Relaxed structures: Fm-3m SrO(100) on I4/mmm Ba4As2O(001)

10 cells of SrO(100) on 5 of Ba4As2O(001), with [021] along [2-10]; the film is strained by −0.2% and −0.2% in the plane and +0.4% along its normal. The learned potential PET-MAD placed the film on the substrate, for up to three pairs of terminations. DFT then relaxed up to 6 Å on each side of the interface, with the rest of the substrate held and the rest of the film rigid, and the same atoms of each slab alone.

The interface (30 As, 60 Ba, 85 O and 70 Sr atoms), relaxed in r2SCAN+rVV10:
245
Lattice="5.1361 10.2722 0 -10.2722 5.1361 0 0 0 56" pbc="T T F"
Ba 0.001 0.014 7.147
Ba -5.135 5.15 7.147
Ba 0.001 5.15 7.147
Ba -5.135 10.286 7.147
Ba 0.001 10.286 7.147
As -2.571 2.566 7.88
As -7.707 7.702 7.88
As -2.571 7.702 7.88
As 2.565 7.702 7.88
As -2.571 12.838 7.88
O 0.003 0.004 9.711
O -5.133 5.14 9.711
O 0.003 5.14 9.711
O -5.133 10.276 9.711
O 0.003 10.276 9.711
Ba -5.139 2.574 10.127
Ba -0.003 2.574 10.127
Ba -7.707 5.139 10.123
Ba -2.571 5.139 10.123
Ba 2.565 5.139 10.123
Ba -5.139 7.71 10.127
Ba -0.003 7.71 10.127
Ba -2.571 10.275 10.123
Ba 2.565 10.275 10.123
Ba -5.139 12.846 10.127
As -2.568 2.568 12.617
As -7.704 7.704 12.617
As -2.568 7.704 12.617
As 2.568 7.704 12.617
As -2.568 12.84 12.617
Ba 0 0 13.295
Ba -5.136 5.136 13.295
Ba 0 5.136 13.295
Ba -5.136 10.272 13.295
Ba 0 10.272 13.295
Ba -2.568 2.568 15.877
Ba -7.704 7.704 15.877
Ba -2.568 7.704 15.877
Ba 2.568 7.704 15.877
Ba -2.568 12.84 15.877
As 0 0 16.555
As -5.136 5.136 16.555
As 0 5.136 16.555
As -5.136 10.272 16.555
As 0 10.272 16.555
Ba -5.136 2.568 18.897
O -2.568 2.568 18.897
Ba 0 2.568 18.897
Ba -7.704 5.136 18.897
Ba -2.568 5.136 18.897
Ba 2.568 5.136 18.897
O -7.704 7.704 18.897
Ba -5.136 7.704 18.897
O -2.568 7.704 18.897
Ba 0 7.704 18.897
O 2.568 7.704 18.897
Ba -2.568 10.272 18.897
Ba 2.568 10.272 18.897
Ba -5.136 12.84 18.897
O -2.568 12.84 18.897
As 0 0 21.238
As -5.136 5.136 21.238
As 0 5.136 21.238
As -5.136 10.272 21.238
As 0 10.272 21.238
Ba -2.568 2.568 21.916
Ba -7.704 7.704 21.916
Ba -2.568 7.704 21.916
Ba 2.568 7.704 21.916
Ba -2.568 12.84 21.916
Ba 0 0 24.498
Ba -5.136 5.136 24.498
Ba 0 5.136 24.498
Ba -5.136 10.272 24.498
Ba 0 10.272 24.498
As -2.568 2.568 25.177
As -7.704 7.704 25.177
As -2.568 7.704 25.177
As 2.568 7.704 25.177
As -2.568 12.84 25.177
Ba -0.017 7.729 27.409
Ba -7.712 10.229 27.401
Ba 2.593 10.308 27.415
Ba -5.065 12.831 27.422
Ba -0.091 12.804 27.464
Ba -2.541 5.11 27.56
O -0.002 5.162 27.591
O 0.016 10.284 27.573
O -5.12 15.39 27.641
Ba -7.71 5.261 27.708
O -5.161 10.272 27.719
Ba -0.017 2.588 27.831
Ba -5.072 7.708 27.821
Ba -2.575 10.245 27.858
O -5.112 5.078 28.024
As 2.562 7.753 29.772
As -2.622 2.417 29.932
As -2.397 7.65 29.972
As -7.733 7.901 29.989
As -2.653 12.876 29.964
Ba -4.983 4.731 30.489
Ba 0.169 5.519 30.539
Ba 4.948 9.983 30.527
Ba 0.305 10.158 30.515
Ba -5.529 10.527 30.553
O 0.418 6.207 33.125
Sr 2.508 7.837 33.099
O 4.61 9.485 33.097
O 0.869 9.939 33.099
O -6.126 10.889 33.133
Sr -2.169 1.347 33.226
Sr 2.042 4.107 33.3
Sr -1.254 8.3 33.257
Sr -4.011 12.515 33.274
Sr -1.724 4.728 33.435
Sr -8.671 5.889 33.406
Sr -4.623 8.755 33.445
Sr -0.662 12.068 33.41
O -0.078 2.734 33.52
O -2.64 10.406 33.526
O -3.779 3.301 33.559
O -7.223 3.84 33.62
Sr -5.227 5.337 33.74
O -3.177 6.749 33.66
O -6.676 7.344 33.681
O 2.505 7.856 35.766
Sr 4.536 9.417 35.839
Sr 0.949 9.889 35.84
O -2.15 1.153 35.876
O 2.003 4.301 35.908
O -1.595 4.769 35.947
O -8.822 5.805 35.946
Sr 0.469 6.304 35.856
O -1.055 8.349 35.899
Sr -6.212 10.96 35.857
O -0.58 11.948 35.936
O -4.206 12.501 35.889
Sr -0.074 2.717 35.951
Sr -3.666 3.196 36.012
Sr -7.302 3.745 36.032
O -4.684 8.904 35.962
Sr -2.63 10.419 35.956
O -5.206 5.288 36.091
Sr -3.103 6.838 36.052
Sr -6.759 7.391 36.061
Sr -2.122 1.181 38.533
O -0.068 2.722 38.533
O -3.663 3.235 38.533
O -7.258 3.749 38.533
Sr 1.987 4.263 38.533
Sr -1.609 4.776 38.533
Sr -5.204 5.29 38.533
Sr -8.799 5.803 38.533
O 0.446 6.317 38.533
O -3.15 6.831 38.533
O -6.745 7.344 38.533
Sr 2.5 7.858 38.533
Sr -1.095 8.371 38.533
Sr -4.69 8.885 38.533
O 4.555 9.399 38.533
O 0.959 9.912 38.533
O -2.636 10.426 38.533
O -6.231 10.94 38.533
Sr -0.581 11.967 38.533
Sr -4.177 12.48 38.533
O -2.122 1.181 41.117
Sr -0.068 2.722 41.117
Sr -3.663 3.235 41.117
Sr -7.258 3.749 41.117
O 1.987 4.263 41.117
O -1.609 4.776 41.117
O -5.204 5.29 41.117
O -8.799 5.803 41.117
Sr 0.446 6.317 41.117
Sr -3.15 6.831 41.117
Sr -6.745 7.344 41.117
O 2.5 7.858 41.117
O -1.095 8.371 41.117
O -4.69 8.885 41.117
Sr 4.555 9.399 41.117
Sr 0.959 9.912 41.117
Sr -2.636 10.426 41.117
Sr -6.231 10.94 41.117
O -0.581 11.967 41.117
O -4.177 12.48 41.117
Sr -2.122 1.181 43.701
O -0.068 2.722 43.701
O -3.663 3.235 43.701
O -7.258 3.749 43.701
Sr 1.987 4.263 43.701
Sr -1.609 4.776 43.701
Sr -5.204 5.29 43.701
Sr -8.799 5.803 43.701
O 0.446 6.317 43.701
O -3.15 6.831 43.701
O -6.745 7.344 43.701
Sr 2.5 7.858 43.701
Sr -1.095 8.371 43.701
Sr -4.69 8.885 43.701
O 4.555 9.399 43.701
O 0.959 9.912 43.701
O -2.636 10.426 43.701
O -6.231 10.94 43.701
Sr -0.581 11.967 43.701
Sr -4.177 12.48 43.701
O -2.123 1.182 46.282
Sr -0.067 2.724 46.285
Sr -3.663 3.237 46.285
Sr -7.258 3.751 46.285
O 1.986 4.264 46.282
O -1.61 4.777 46.282
O -5.205 5.291 46.282
O -8.8 5.804 46.282
Sr 0.446 6.319 46.285
Sr -3.149 6.832 46.285
Sr -6.744 7.346 46.285
O 2.499 7.859 46.282
O -1.096 8.373 46.282
O -4.691 8.886 46.282
Sr 4.555 9.4 46.285
Sr 0.96 9.914 46.285
Sr -2.635 10.428 46.285
Sr -6.231 10.941 46.285
O -0.583 11.968 46.282
O -4.178 12.481 46.282
Sr -2.123 1.181 48.84
O -0.068 2.717 48.767
O -3.663 3.231 48.767
O -7.259 3.745 48.767
Sr 1.986 4.263 48.84
Sr -1.609 4.776 48.84
Sr -5.204 5.29 48.84
Sr -8.799 5.803 48.84
O 0.446 6.313 48.767
O -3.15 6.826 48.767
O -6.745 7.34 48.767
Sr 2.5 7.858 48.84
Sr -1.095 8.371 48.84
Sr -4.691 8.885 48.84
O 4.554 9.394 48.767
O 0.959 9.908 48.767
O -2.636 10.422 48.767
O -6.231 10.935 48.767
Sr -0.582 11.967 48.84
Sr -4.177 12.48 48.84

The strained slab of Fm-3m SrO(100) alone (70 O and 70 Sr atoms), relaxed in r2SCAN+rVV10:
140
Lattice="5.1361 10.2722 0 -10.2722 5.1361 0 0 0 28.8" pbc="T T F"
Sr -2.119 1.177 6.695
Sr 1.99 4.258 6.695
Sr -1.605 4.772 6.695
Sr -5.201 5.286 6.695
Sr -8.796 5.799 6.695
Sr 2.504 7.854 6.695
Sr -1.092 8.367 6.695
Sr -4.687 8.881 6.695
Sr -0.578 11.962 6.695
Sr -4.173 12.476 6.695
O -0.064 2.716 6.754
O -3.66 3.23 6.754
O -7.255 3.743 6.754
O 0.449 6.311 6.754
O -3.146 6.825 6.754
O -6.741 7.339 6.754
O 4.558 9.393 6.754
O 0.963 9.907 6.754
O -2.632 10.42 6.754
O -6.228 10.934 6.754
O -2.119 1.177 9.218
Sr -0.065 2.718 9.243
Sr -3.66 3.231 9.243
Sr -7.255 3.745 9.243
O 1.99 4.258 9.218
O -1.605 4.772 9.218
O -5.2 5.286 9.218
O -8.796 5.799 9.218
Sr 0.449 6.313 9.243
Sr -3.146 6.827 9.243
Sr -6.742 7.34 9.243
O 2.504 7.854 9.218
O -1.091 8.367 9.218
O -4.687 8.881 9.218
Sr 4.558 9.395 9.243
Sr 0.963 9.908 9.243
Sr -2.633 10.422 9.243
Sr -6.228 10.935 9.243
O -0.578 11.963 9.218
O -4.173 12.476 9.218
Sr -2.118 1.177 11.816
O -0.064 2.718 11.816
O -3.659 3.232 11.816
O -7.255 3.745 11.816
Sr 1.991 4.259 11.816
Sr -1.605 4.772 11.816
Sr -5.2 5.286 11.816
Sr -8.795 5.8 11.816
O 0.45 6.313 11.816
O -3.146 6.827 11.816
O -6.741 7.34 11.816
Sr 2.504 7.854 11.816
Sr -1.091 8.367 11.816
Sr -4.686 8.881 11.816
O 4.559 9.395 11.816
O 0.963 9.908 11.816
O -2.632 10.422 11.816
O -6.227 10.936 11.816
Sr -0.578 11.963 11.816
Sr -4.173 12.476 11.816
O -2.118 1.177 14.4
Sr -0.064 2.718 14.4
Sr -3.659 3.232 14.4
Sr -7.255 3.745 14.4
O 1.991 4.259 14.4
O -1.605 4.772 14.4
O -5.2 5.286 14.4
O -8.795 5.8 14.4
Sr 0.45 6.313 14.4
Sr -3.146 6.827 14.4
Sr -6.741 7.34 14.4
O 2.504 7.854 14.4
O -1.091 8.367 14.4
O -4.686 8.881 14.4
Sr 4.559 9.395 14.4
Sr 0.963 9.908 14.4
Sr -2.632 10.422 14.4
Sr -6.227 10.936 14.4
O -0.578 11.963 14.4
O -4.173 12.476 14.4
Sr -2.118 1.177 16.984
O -0.064 2.718 16.984
O -3.659 3.232 16.984
O -7.255 3.745 16.984
Sr 1.991 4.259 16.984
Sr -1.605 4.772 16.984
Sr -5.2 5.286 16.984
Sr -8.795 5.8 16.984
O 0.45 6.313 16.984
O -3.146 6.827 16.984
O -6.741 7.34 16.984
Sr 2.504 7.854 16.984
Sr -1.091 8.367 16.984
Sr -4.686 8.881 16.984
O 4.559 9.395 16.984
O 0.963 9.908 16.984
O -2.632 10.422 16.984
O -6.227 10.936 16.984
Sr -0.578 11.963 16.984
Sr -4.173 12.476 16.984
O -2.119 1.178 19.566
Sr -0.064 2.72 19.568
Sr -3.659 3.233 19.568
Sr -7.254 3.747 19.568
O 1.989 4.26 19.566
O -1.606 4.773 19.566
O -5.201 5.287 19.566
O -8.796 5.801 19.566
Sr 0.45 6.315 19.568
Sr -3.145 6.828 19.568
Sr -6.74 7.342 19.568
O 2.503 7.855 19.566
O -1.092 8.369 19.566
O -4.688 8.882 19.566
Sr 4.559 9.397 19.568
Sr 0.964 9.91 19.568
Sr -2.632 10.424 19.568
Sr -6.227 10.937 19.568
O -0.579 11.964 19.566
O -4.174 12.477 19.566
O -0.064 2.714 22.05
O -3.659 3.227 22.05
O -7.255 3.741 22.05
O 0.45 6.309 22.05
O -3.146 6.822 22.05
O -6.741 7.336 22.05
O 4.558 9.39 22.05
O 0.963 9.904 22.05
O -2.632 10.418 22.05
O -6.227 10.931 22.05
Sr -2.119 1.177 22.123
Sr 1.99 4.259 22.123
Sr -1.605 4.772 22.123
Sr -5.2 5.286 22.123
Sr -8.796 5.8 22.123
Sr 2.504 7.854 22.123
Sr -1.091 8.367 22.123
Sr -4.687 8.881 22.123
Sr -0.578 11.963 22.123
Sr -4.173 12.476 22.123
